Relaxed structures from a DFT study of Zn(C2H5)2 adsorbed on Mo(110) precovered with 14.3 Zn per nm²

They can include metastable forms and reference structures, such as a clean host or a free molecule. Learned potentials proposed many of the starting structures, and made any amorphous part.

A slab (C4H10Mo64Zn17), relaxed in rev-vdW-DF2 with the first 32 atoms held:
95
Lattice="10.9074 0 0 -3.6358 10.2836 0 0 0 27.5" pbc="T T F"
Mo 0 0 6
Mo 2.727 0 6
Mo 5.454 0 6
Mo 8.181 0 6
Mo -0.909 2.571 6
Mo 1.818 2.571 6
Mo 4.545 2.571 6
Mo 7.272 2.571 6
Mo -1.818 5.142 6
Mo 0.909 5.142 6
Mo 3.636 5.142 6
Mo 6.363 5.142 6
Mo -2.727 7.713 6
Mo 0 7.713 6
Mo 2.727 7.713 6
Mo 5.454 7.713 6
Mo 0.909 1.285 8.226
Mo 3.636 1.285 8.226
Mo 6.363 1.285 8.226
Mo 9.089 1.285 8.226
Mo 0 3.856 8.226
Mo 2.727 3.856 8.226
Mo 5.454 3.856 8.226
Mo 8.181 3.856 8.226
Mo -0.909 6.427 8.226
Mo 1.818 6.427 8.226
Mo 4.545 6.427 8.226
Mo 7.272 6.427 8.226
Mo -1.818 8.998 8.226
Mo 0.909 8.998 8.226
Mo 3.636 8.998 8.226
Mo 6.363 8.998 8.226
Mo 0.001 0.002 10.452
Mo 1.817 2.569 10.452
Mo 4.544 2.573 10.458
Mo 7.267 2.573 10.453
Mo 9.997 2.572 10.453
Mo 0.911 5.142 10.458
Mo 3.636 5.142 10.465
Mo 6.36 5.144 10.46
Mo 9.085 5.145 10.453
Mo 0.005 7.709 10.453
Mo 2.73 7.71 10.46
Mo 5.454 7.712 10.464
Mo 8.179 7.713 10.458
Mo -0.907 10.282 10.453
Mo 1.822 10.281 10.453
Mo 4.546 10.281 10.458
Mo 0.909 1.285 12.632
Mo 3.634 1.276 12.636
Mo 6.363 1.285 12.65
Mo 9.091 1.294 12.636
Mo -0.011 3.85 12.634
Mo 8.176 3.859 12.639
Mo -0.909 6.427 12.647
Mo -1.807 9.004 12.634
Mo 0.914 8.995 12.639
Mo 2.726 3.854 12.669
Mo 5.447 3.851 12.655
Mo 1.817 6.421 12.662
Mo 4.545 6.427 12.673
Mo 7.273 6.434 12.661
Mo 3.642 9.003 12.654
Mo 6.364 9 12.668
Zn 0.019 0.026 14.831
Zn 8.177 0.054 14.823
Zn 1.802 2.541 14.83
Zn 4.553 2.512 14.821
Zn 7.27 2.588 14.843
Zn 9.99 2.579 14.84
Zn 0.838 5.125 14.815
Zn 6.377 5.123 14.832
Zn 9.062 5.139 14.842
Zn -2.652 7.726 14.815
Zn 0.032 7.713 14.843
Zn 2.719 7.728 14.833
Zn -0.897 10.273 14.84
Zn 1.824 10.262 14.843
Zn 3.595 5.091 14.862
Zn 5.501 7.76 14.862
Zn 4.556 6.418 16.834
H 2.615 4.536 17.23
H 6.481 8.308 17.246
H 4.797 3.291 17.668
H 4.286 9.523 17.709
C 3.445 5.007 17.776
C 5.659 7.822 17.792
C 4.342 3.955 18.423
H 2.973 5.667 18.529
H 6.143 7.16 18.536
C 4.754 8.857 18.454
H 5.17 4.405 18.994
H 3.936 8.391 19.026
H 3.776 3.311 19.118
H 5.317 9.501 19.152

A slab (C4H10Mo64Zn17), relaxed in rev-vdW-DF2 with the first 32 atoms held:
95
Lattice="10.9074 0 0 -3.6358 10.2836 0 0 0 27.5" pbc="T T F"
Mo 0 0 6
Mo 2.727 0 6
Mo 5.454 0 6
Mo 8.181 0 6
Mo -0.909 2.571 6
Mo 1.818 2.571 6
Mo 4.545 2.571 6
Mo 7.272 2.571 6
Mo -1.818 5.142 6
Mo 0.909 5.142 6
Mo 3.636 5.142 6
Mo 6.363 5.142 6
Mo -2.727 7.713 6
Mo 0 7.713 6
Mo 2.727 7.713 6
Mo 5.454 7.713 6
Mo 0.909 1.285 8.226
Mo 3.636 1.285 8.226
Mo 6.363 1.285 8.226
Mo 9.089 1.285 8.226
Mo 0 3.856 8.226
Mo 2.727 3.856 8.226
Mo 5.454 3.856 8.226
Mo 8.181 3.856 8.226
Mo -0.909 6.427 8.226
Mo 1.818 6.427 8.226
Mo 4.545 6.427 8.226
Mo 7.272 6.427 8.226
Mo -1.818 8.998 8.226
Mo 0.909 8.998 8.226
Mo 3.636 8.998 8.226
Mo 6.363 8.998 8.226
Mo 8.182 0.002 10.452
Mo 1.818 2.573 10.458
Mo 4.541 2.574 10.453
Mo 7.27 2.572 10.453
Mo 9.997 2.569 10.452
Mo -1.816 5.142 10.457
Mo 0.909 5.142 10.464
Mo 3.633 5.144 10.46
Mo 6.359 5.145 10.453
Mo -2.723 7.71 10.453
Mo 0.003 7.711 10.459
Mo 2.727 7.712 10.464
Mo 5.451 7.713 10.459
Mo -3.634 10.282 10.453
Mo -0.904 10.281 10.453
Mo 1.819 10.282 10.458
Mo 0.907 1.275 12.635
Mo 3.636 1.285 12.649
Mo 6.365 1.296 12.635
Mo 9.09 1.286 12.631
Mo 5.449 3.86 12.639
Mo 8.172 3.852 12.635
Mo 7.272 6.427 12.649
Mo -1.814 8.995 12.638
Mo 6.372 9.004 12.635
Mo -0.001 3.855 12.669
Mo 2.721 3.853 12.659
Mo -0.911 6.42 12.654
Mo 1.818 6.428 12.67
Mo 4.546 6.434 12.66
Mo 0.915 9.001 12.658
Mo 3.636 8.998 12.672
Zn 8.202 0.029 14.83
Zn 5.449 0.061 14.816
Zn 1.829 2.505 14.818
Zn 9.981 2.544 14.831
Zn 4.54 2.593 14.843
Zn 7.262 2.579 14.841
Zn 3.655 5.128 14.837
Zn 6.342 5.139 14.842
Zn 9.036 5.126 14.818
Zn -2.703 7.715 14.842
Zn -0.017 7.719 14.829
Zn 5.518 7.725 14.818
Zn -3.622 10.275 14.841
Zn -0.902 10.258 14.842
Zn 0.878 5.095 14.86
Zn 2.756 7.757 14.866
Zn 1.809 6.429 16.861
H 3.623 8.445 17.216
H 0.633 4.016 17.271
H -1.275 5.687 17.598
H 1.347 9.544 17.626
C 0.78 4.963 17.81
C 2.822 7.933 17.771
C -0.538 5.468 18.391
C 1.865 8.946 18.396
H 3.335 7.323 18.539
H 1.52 4.747 18.604
H -0.412 6.394 18.973
H 1.085 8.464 19.005
H 2.399 9.658 19.048
H -1 4.72 19.058

A slab (C4H10Mo64Zn17), relaxed in rev-vdW-DF2 with the first 32 atoms held:
95
Lattice="10.9074 0 0 -3.6358 10.2836 0 0 0 27.5" pbc="T T F"
Mo 0 0 6
Mo 2.727 0 6
Mo 5.454 0 6
Mo 8.181 0 6
Mo -0.909 2.571 6
Mo 1.818 2.571 6
Mo 4.545 2.571 6
Mo 7.272 2.571 6
Mo -1.818 5.142 6
Mo 0.909 5.142 6
Mo 3.636 5.142 6
Mo 6.363 5.142 6
Mo -2.727 7.713 6
Mo 0 7.713 6
Mo 2.727 7.713 6
Mo 5.454 7.713 6
Mo 0.909 1.285 8.226
Mo 3.636 1.285 8.226
Mo 6.363 1.285 8.226
Mo 9.089 1.285 8.226
Mo 0 3.856 8.226
Mo 2.727 3.856 8.226
Mo 5.454 3.856 8.226
Mo 8.181 3.856 8.226
Mo -0.909 6.427 8.226
Mo 1.818 6.427 8.226
Mo 4.545 6.427 8.226
Mo 7.272 6.427 8.226
Mo -1.818 8.998 8.226
Mo 0.909 8.998 8.226
Mo 3.636 8.998 8.226
Mo 6.363 8.998 8.226
Mo 5.454 0 10.455
Mo 8.181 -0.001 10.455
Mo -0.91 2.571 10.455
Mo 1.817 2.573 10.455
Mo 4.541 2.573 10.457
Mo 7.271 2.572 10.455
Mo -1.815 5.141 10.459
Mo 0.909 5.142 10.461
Mo 3.633 5.143 10.457
Mo 6.364 5.142 10.453
Mo -2.724 7.712 10.457
Mo 0 7.712 10.461
Mo 2.724 7.714 10.459
Mo 5.452 7.713 10.453
Mo -3.632 10.282 10.457
Mo -0.908 10.282 10.455
Mo 0.906 1.276 12.633
Mo 3.639 1.294 12.633
Mo 6.364 1.292 12.642
Mo 9.088 1.279 12.642
Mo 5.454 3.859 12.646
Mo 8.18 3.853 12.648
Mo 4.549 6.433 12.637
Mo 7.268 6.422 12.637
Mo 3.636 9.002 12.648
Mo 6.362 8.996 12.646
Mo -0.001 3.857 12.663
Mo 2.725 3.86 12.668
Mo -0.905 6.427 12.657
Mo 1.814 6.427 12.657
Mo -1.817 8.994 12.668
Mo 0.909 8.998 12.662
Zn 2.73 0.044 14.819
Zn 5.474 0.024 14.828
Zn 8.195 0.004 14.841
Zn 1.814 2.526 14.819
Zn 9.977 2.547 14.828
Zn 4.534 2.576 14.839
Zn 7.257 2.567 14.841
Zn 6.38 5.144 14.842
Zn 9.08 5.13 14.836
Zn 3.685 5.16 14.827
Zn 2.736 7.726 14.836
Zn 5.436 7.711 14.842
Zn 8.131 7.695 14.827
Zn -3.625 10.279 14.839
Zn 0.929 5.109 14.855
Zn -0.021 7.746 14.854
Zn 0.454 6.428 17.056
H 1.587 3.984 17.258
H -0.678 8.87 17.265
H -0.892 3.587 17.7
H 1.803 9.267 17.7
C 0.999 4.673 17.881
C -0.088 8.181 17.887
C -0.216 3.971 18.483
C 1.129 8.884 18.485
H 1.688 5.039 18.665
H -0.775 7.816 18.674
H 0.08 3.106 19.102
H -0.812 4.64 19.123
H 1.726 8.216 19.125
H 0.834 9.75 19.103

A slab (C4H10Mo64Zn17), relaxed in rev-vdW-DF2 with the first 32 atoms held:
95
Lattice="10.9074 0 0 -3.6358 10.2836 0 0 0 27.5" pbc="T T F"
Mo 0 0 6
Mo 2.727 0 6
Mo 5.454 0 6
Mo 8.181 0 6
Mo -0.909 2.571 6
Mo 1.818 2.571 6
Mo 4.545 2.571 6
Mo 7.272 2.571 6
Mo -1.818 5.142 6
Mo 0.909 5.142 6
Mo 3.636 5.142 6
Mo 6.363 5.142 6
Mo -2.727 7.713 6
Mo 0 7.713 6
Mo 2.727 7.713 6
Mo 5.454 7.713 6
Mo 0.909 1.285 8.226
Mo 3.636 1.285 8.226
Mo 6.363 1.285 8.226
Mo 9.089 1.285 8.226
Mo 0 3.856 8.226
Mo 2.727 3.856 8.226
Mo 5.454 3.856 8.226
Mo 8.181 3.856 8.226
Mo -0.909 6.427 8.226
Mo 1.818 6.427 8.226
Mo 4.545 6.427 8.226
Mo 7.272 6.427 8.226
Mo -1.818 8.998 8.226
Mo 0.909 8.998 8.226
Mo 3.636 8.998 8.226
Mo 6.363 8.998 8.226
Mo 0.001 0.002 10.452
Mo 1.817 2.569 10.452
Mo 4.544 2.573 10.457
Mo 7.267 2.574 10.453
Mo 9.996 2.572 10.453
Mo 0.911 5.142 10.458
Mo 3.636 5.142 10.464
Mo 6.36 5.144 10.46
Mo 9.086 5.145 10.453
Mo 0.004 7.71 10.453
Mo 2.73 7.711 10.46
Mo 5.453 7.713 10.465
Mo 8.178 7.713 10.458
Mo -0.907 10.282 10.453
Mo 1.823 10.28 10.453
Mo 4.545 10.282 10.458
Mo 0.909 1.286 12.632
Mo 3.634 1.274 12.634
Mo 6.363 1.286 12.647
Mo 9.092 1.297 12.634
Mo -0.009 3.852 12.635
Mo 8.176 3.86 12.639
Mo -0.909 6.427 12.65
Mo -1.809 9.003 12.635
Mo 0.913 8.995 12.639
Mo 2.725 3.855 12.668
Mo 5.448 3.853 12.66
Mo 1.816 6.42 12.655
Mo 4.545 6.428 12.673
Mo 7.274 6.435 12.656
Mo 3.642 9.002 12.661
Mo 6.364 9 12.669
Zn 0.02 0.027 14.83
Zn 8.17 0.072 14.816
Zn 1.798 2.547 14.831
Zn 4.554 2.501 14.817
Zn 7.264 2.598 14.843
Zn 9.987 2.579 14.84
Zn 0.851 5.128 14.821
Zn 6.378 5.134 14.833
Zn 9.067 5.139 14.842
Zn -2.668 7.727 14.821
Zn 0.021 7.716 14.843
Zn 2.709 7.72 14.832
Zn -0.898 10.277 14.84
Zn 1.825 10.258 14.842
Zn 3.6 5.085 14.862
Zn 5.489 7.77 14.865
Zn 4.543 6.428 16.831
H 5.751 8.85 17.239
H 3.343 4.019 17.266
H 1.509 5.739 17.698
H 7.583 7.133 17.69
C 3.549 4.956 17.804
C 5.542 7.916 17.781
C 6.807 7.369 18.438
C 2.282 5.507 18.451
H 4.764 8.169 18.527
H 4.323 4.709 18.555
H 2.469 6.436 19.014
H 6.617 6.445 19.006
H 7.247 8.1 19.139
H 1.837 4.782 19.155

A slab (C4H10Mo64Zn17), relaxed in rev-vdW-DF2 with the first 32 atoms held:
95
Lattice="10.9074 0 0 -3.6358 10.2836 0 0 0 27.5" pbc="T T F"
Mo 0 0 6
Mo 2.727 0 6
Mo 5.454 0 6
Mo 8.181 0 6
Mo -0.909 2.571 6
Mo 1.818 2.571 6
Mo 4.545 2.571 6
Mo 7.272 2.571 6
Mo -1.818 5.142 6
Mo 0.909 5.142 6
Mo 3.636 5.142 6
Mo 6.363 5.142 6
Mo -2.727 7.713 6
Mo 0 7.713 6
Mo 2.727 7.713 6
Mo 5.454 7.713 6
Mo 0.909 1.285 8.226
Mo 3.636 1.285 8.226
Mo 6.363 1.285 8.226
Mo 9.089 1.285 8.226
Mo 0 3.856 8.226
Mo 2.727 3.856 8.226
Mo 5.454 3.856 8.226
Mo 8.181 3.856 8.226
Mo -0.909 6.427 8.226
Mo 1.818 6.427 8.226
Mo 4.545 6.427 8.226
Mo 7.272 6.427 8.226
Mo -1.818 8.998 8.226
Mo 0.909 8.998 8.226
Mo 3.636 8.998 8.226
Mo 6.363 8.998 8.226
Mo 2.725 0.001 10.453
Mo 8.18 0.002 10.458
Mo 10.903 0.003 10.453
Mo 1.814 2.574 10.453
Mo 4.547 2.571 10.459
Mo 7.272 2.571 10.465
Mo 9.995 2.573 10.459
Mo -1.818 5.142 10.464
Mo 0.907 5.142 10.457
Mo 3.64 5.138 10.453
Mo 6.365 5.14 10.46
Mo -2.726 7.71 10.458
Mo 0.001 7.714 10.452
Mo 2.729 7.711 10.453
Mo 5.458 7.71 10.453
Mo 1.817 10.282 10.452
Mo 0.905 1.288 12.638
Mo 3.626 1.28 12.635
Mo 2.726 3.856 12.649
Mo 1.827 6.432 12.635
Mo 4.549 6.424 12.639
Mo -1.816 9.008 12.635
Mo 0.909 8.998 12.632
Mo 3.634 8.988 12.635
Mo 6.362 8.999 12.649
Mo 6.362 1.285 12.672
Mo 9.083 1.282 12.657
Mo 0.002 3.863 12.655
Mo 5.452 3.85 12.66
Mo 8.181 3.856 12.67
Mo -0.908 6.429 12.669
Mo 7.277 6.432 12.658
Zn -0.005 0.023 14.842
Zn 2.715 0.008 14.841
Zn -0.892 2.561 14.829
Zn 1.793 2.568 14.842
Zn 4.479 2.558 14.817
Zn 3.659 5.144 14.842
Zn 0.966 5.157 14.818
Zn 6.346 5.157 14.837
Zn 0.019 7.739 14.832
Zn 2.738 7.704 14.841
Zn 5.459 7.692 14.843
Zn -2.736 7.776 14.819
Zn 4.55 10.223 14.818
Zn 1.798 10.254 14.83
Zn 7.241 2.527 14.866
Zn -1.784 5.187 14.861
Zn 8.185 3.855 16.861
H 6.328 1.88 17.215
H -1.496 6.244 17.272
H 8.573 0.723 17.631
H 0.371 4.527 17.604
C 7.14 2.372 17.771
C -1.667 5.301 17.811
C 8.072 1.339 18.399
C -0.363 4.764 18.395
H 6.641 2.995 18.537
H 8.504 5.535 18.602
H 8.866 1.804 19.003
H -0.512 3.841 18.977
H 7.522 0.644 19.057
H 0.116 5.501 19.064
